Relaxed surfaces of ZnOHCl (Pbca)

Miller indices refer to the conventional cell with roughly a = 6.6 Å, b = 5.9 Å, c = 11.3 Å. A slab's termination, or an adsorbate's site, needn't be the most stable one. Unless it was free, the lattice is the bulk crystal's, which may come from another functional.

A (001) slab (8 Cl, 8 H, 8 O and 8 Zn atoms), relaxed in r2SCAN:
32
Lattice="5.855 0 0 0 6.5596 0 0 0 23.1944" pbc="T T F"
H 5.233 4.178 6.97
H 2.306 5.661 6.97
Cl 5.413 0.688 7.181
Cl 2.485 2.592 7.181
O 5.268 4.161 7.932
O 2.341 5.679 7.932
Zn 1.608 0.858 8.745
Zn 4.536 2.421 8.745
Zn 1.338 4.104 8.772
Zn 4.266 5.736 8.772
O 3.512 0.889 9.59
O 0.584 2.391 9.59
Cl 3.377 3.994 10.339
Cl 0.45 5.845 10.339
H 3.525 0.907 10.56
H 0.598 2.373 10.56
H 3.525 4.186 12.634
H 0.598 5.653 12.634
Cl 3.377 0.714 12.856
Cl 0.45 2.566 12.856
O 3.512 4.168 13.605
O 0.584 5.671 13.605
Zn 1.338 0.824 14.422
Zn 4.266 2.456 14.422
Zn 1.608 4.138 14.45
Zn 4.536 5.701 14.45
O 5.268 0.881 15.262
O 2.341 2.399 15.262
Cl 5.413 3.968 16.014
Cl 2.485 5.872 16.014
H 5.233 0.898 16.225
H 2.306 2.382 16.225

A (013) slab (32 Cl, 32 H, 32 O and 32 Zn atoms), relaxed in r2SCAN:
128
Lattice="6.5596 0 0 0 20.9079 0 0 0 28.9796" pbc="T T F"
H 5.664 1.223 7.11
Cl 2.561 1.006 7.205
H 4.205 9.523 7.959
O 5.723 1.061 8.055
Cl 0.723 9.382 8.239
H 4.18 18.712 8.597
Cl 0.694 19.013 8.636
Zn 0.868 0.492 8.742
O 4.164 9.984 8.805
Zn 4.102 0.414 8.927
O 0.892 12.145 9.091
Zn 5.78 11.19 9.241
Zn 2.478 11.068 9.303
O 4.152 19.313 9.35
H 5.631 6.913 9.449
Cl 4.099 12.846 9.581
H 0.925 12.974 9.583
Cl 2.626 6.868 9.707
O 2.38 0.307 10.085
H 5.645 16.369 10.152
Cl 2.574 16.619 10.24
O 5.678 7.403 10.277
Zn 0.893 8.42 10.512
Zn 4.105 8.672 10.485
Zn 2.428 19.153 10.472
Zn 5.701 19.003 10.668
O 2.418 9.753 10.847
Cl 5.757 0.598 10.875
H 2.33 0.841 10.893
O 5.665 16.911 10.949
H 4.225 4.418 11.037
Cl 0.708 4.404 11.297
Cl 5.847 10.242 11.436
H 2.392 10.177 11.721
H 4.172 13.879 11.702
O 0.87 18.789 11.715
Cl 0.691 14.157 11.789
O 4.183 4.932 11.851
Zn 5.752 6.232 12.026
Zn 0.841 16.73 12.035
Zn 2.43 5.97 12.137
Zn 4.102 16.47 12.184
O 0.906 7.302 12.281
Cl 3.955 19.056 12.436
O 4.159 14.415 12.512
H 0.896 19.325 12.524
H 5.637 1.95 12.681
Cl 2.578 1.949 12.903
Cl 3.995 7.788 12.893
H 0.928 7.826 13.097
O 2.384 16.311 13.282
H 5.661 11.408 13.355
Cl 2.579 11.683 13.414
O 5.664 2.498 13.484
Zn 4.131 3.798 13.611
Zn 2.428 14.258 13.585
Zn 0.849 3.532 13.728
Zn 5.715 14.006 13.75
O 2.407 4.836 13.882
Cl 5.837 16.605 13.991
O 5.674 11.969 14.147
H 2.378 16.846 14.091
H 4.171 20.471 14.278
Cl 5.874 5.386 14.448
Cl 0.686 20.441 14.532
H 2.388 5.356 14.701
O 0.886 13.857 14.833
H 4.182 8.98 14.889
Cl 0.723 9.222 14.988
O 4.153 0.083 15.098
Zn 0.844 11.821 15.23
Zn 5.71 1.387 15.251
Zn 2.429 1.121 15.369
Zn 4.132 11.569 15.395
O 0.895 2.421 15.495
Cl 3.981 14.144 15.566
H 0.899 14.418 15.625
O 4.176 9.516 15.698
H 5.632 18 15.883
Cl 3.981 2.969 16.077
Cl 2.565 18.038 16.087
H 0.923 2.969 16.298
H 5.663 6.501 16.456
Cl 2.605 6.771 16.543
O 2.4 11.411 16.467
O 5.654 18.525 16.699
Zn 2.458 9.356 16.796
Zn 4.13 19.857 16.843
Zn 5.719 9.097 16.945
Zn 0.808 19.595 16.954
O 2.377 20.894 17.128
Cl 5.868 11.67 17.191
O 5.689 7.038 17.265
H 2.387 11.948 17.278
H 4.168 15.65 17.259
Cl 0.712 15.584 17.543
Cl 5.852 0.515 17.683
H 2.334 0.501 17.942
O 0.895 8.916 18.031
H 4.23 4.077 18.086
Cl 0.802 4.321 18.105
O 4.142 16.074 18.133
Zn 0.859 6.824 18.312
Zn 4.131 6.673 18.507
Zn 2.455 17.155 18.494
Zn 5.666 17.406 18.467
Cl 3.986 9.208 18.739
O 0.881 18.424 18.703
H 0.915 9.457 18.828
O 4.179 4.612 18.895
Cl 3.934 18.959 19.273
H 5.635 12.853 19.396
Cl 2.461 12.98 19.399
H 0.929 18.914 19.531
O 2.408 6.514 19.63
Zn 0.78 14.637 19.738
Zn 4.082 14.759 19.677
O 5.668 13.682 19.889
Zn 2.457 4.505 20.053
Zn 5.691 4.427 20.238
O 2.396 15.843 20.175
Cl 5.866 6.814 20.343
H 2.379 7.115 20.382
Cl 5.836 16.444 20.74
O 0.837 3.858 20.925
H 2.355 16.303 21.02
Cl 3.998 3.913 21.774
H 0.895 3.695 21.87

A (010) slab (16 Cl, 16 H, 16 O and 16 Zn atoms), relaxed in r2SCAN:
64
Lattice="6.5596 0 0 0 11.3408 0 0 0 24.7578" pbc="T T F"
H 2.44 1.497 6.686
H 5.72 4.174 6.686
Cl 5.922 1.484 6.825
Cl 2.642 4.186 6.825
O 2.502 0.65 7.145
O 5.782 5.021 7.145
Zn 4.208 0.349 7.946
Zn 0.929 5.321 7.946
Zn 0.903 0.186 8.157
Zn 4.182 5.484 8.157
H 2.33 7.388 8.739
H 5.61 9.623 8.739
O 2.404 6.42 8.776
O 5.684 10.591 8.776
Cl 5.782 7.258 9.005
Cl 2.502 9.753 9.005
Cl 4.014 1.635 9.975
Cl 0.734 4.035 9.975
O 0.895 0.827 10.098
O 4.175 4.843 10.098
H 0.907 1.794 10.19
H 4.187 3.876 10.19
Zn 2.454 5.722 10.746
Zn 5.734 11.29 10.746
Zn 5.699 5.787 11.061
Zn 2.419 11.225 11.061
O 0.901 6.477 11.78
H 0.93 7.448 11.803
H 4.21 9.563 11.803
O 4.181 10.534 11.78
Cl 3.949 7.289 11.933
Cl 0.67 9.722 11.933
Cl 5.89 1.619 12.824
Cl 2.61 4.052 12.824
O 2.378 0.807 12.978
H 2.349 1.778 12.955
H 5.629 3.893 12.955
O 5.658 4.863 12.978
Zn 4.14 0.116 13.697
Zn 0.861 5.554 13.697
Zn 0.825 0.051 14.012
Zn 4.105 5.619 14.012
H 2.373 7.464 14.568
H 5.652 9.547 14.568
O 2.384 6.498 14.659
O 5.664 10.513 14.659
Cl 5.826 7.305 14.782
Cl 2.546 9.706 14.782
Cl 4.058 1.588 15.752
Cl 0.778 4.083 15.752
O 0.875 0.749 15.982
H 0.95 1.717 16.019
H 4.23 3.953 16.019
O 4.155 4.921 15.982
Zn 2.377 5.857 16.601
Zn 5.657 11.154 16.601
Zn 5.631 6.02 16.812
Zn 2.351 10.991 16.812
O 0.778 6.32 17.613
O 4.058 10.691 17.613
Cl 3.918 7.154 17.933
Cl 0.638 9.857 17.933
H 0.84 7.167 18.071
H 4.12 9.844 18.071

A (102) slab (24 Cl, 24 H, 24 O and 24 Zn atoms), relaxed in r2SCAN:
96
Lattice="5.855 0 0 0 17.3415 0 0 0 25.8368" pbc="T T F"
Cl 0.963 1.529 6.725
Cl 1.965 10.2 6.725
Cl 0.705 6.096 6.958
Cl 2.222 14.767 6.958
H 4.251 7.011 7.33
H 4.532 15.681 7.33
Zn 1.848 7.921 7.415
Zn 1.08 16.592 7.415
O 3.762 7.823 7.512
O 5.021 16.494 7.512
H 3.786 2.814 7.694
H 4.997 11.485 7.694
O 3.627 2.351 8.526
O 5.155 11.022 8.526
Zn 4.08 0.371 8.575
Zn 4.702 9.041 8.575
H 0.616 4.323 8.736
H 2.312 12.993 8.736
O 2.174 0.048 8.954
Zn 1.612 2.015 8.952
O 0.754 8.719 8.954
Zn 1.316 10.686 8.952
O 0.585 3.644 9.434
O 2.343 12.315 9.434
H 0.854 8.217 9.78
H 2.073 16.888 9.78
Cl 3.37 5.295 9.988
Cl 5.413 13.966 9.988
Zn 4.535 3.169 10.162
Zn 4.247 11.84 10.162
Cl 5.396 0.782 10.437
Cl 3.386 9.453 10.437
Zn 1.343 4.362 11.263
Cl 0.442 6.7 11.29
Zn 1.584 13.033 11.263
Cl 2.486 15.371 11.29
Cl 2.471 2.212 11.428
Cl 0.457 10.883 11.428
O 5.289 3.866 11.92
O 3.494 12.537 11.92
H 3.541 8.057 12.197
H 5.241 16.728 12.197
Zn 4.231 5.557 12.343
Zn 4.551 14.228 12.343
H 5.274 3.21 12.635
H 3.509 11.881 12.635
O 2.335 4.991 12.936
O 3.52 7.388 12.901
O 0.593 13.661 12.936
O 5.262 16.059 12.901
H 2.346 0.498 13.202
H 0.581 9.169 13.202
Zn 1.624 6.822 13.494
Zn 1.304 15.493 13.494
H 2.314 4.322 13.64
H 0.614 12.993 13.64
O 0.566 8.513 13.917
O 2.361 17.184 13.917
Cl 5.398 1.496 14.409
Cl 3.384 10.167 14.409
Cl 5.413 5.679 14.547
Cl 3.369 14.35 14.547
Zn 4.512 8.017 14.574
Zn 4.271 16.687 14.574
Cl 2.469 2.926 15.4
Cl 0.459 11.597 15.4
Zn 1.608 0.539 15.675
Zn 1.319 9.21 15.675
Cl 2.485 7.084 15.849
Cl 0.442 15.754 15.849
H 5.001 4.162 16.057
H 3.782 12.833 16.057
O 3.512 0.064 16.403
O 5.27 8.735 16.403
Zn 4.539 1.693 16.885
O 5.101 3.66 16.883
Zn 4.243 10.364 16.885
O 3.681 12.331 16.883
H 5.239 8.056 17.101
H 3.543 16.727 17.101
O 0.7 1.357 17.311
Zn 1.153 3.338 17.262
O 2.228 10.028 17.311
Zn 1.775 12.008 17.262
H 0.858 0.894 18.142
H 2.069 9.565 18.142
O 2.093 4.556 18.325
O 0.834 13.227 18.325
Zn 4.007 4.458 18.422
Zn 4.775 13.129 18.422
H 1.604 5.368 18.506
H 1.323 14.039 18.506
Cl 5.15 6.283 18.879
Cl 3.633 14.954 18.879
Cl 3.89 2.179 19.111
Cl 4.892 10.85 19.111
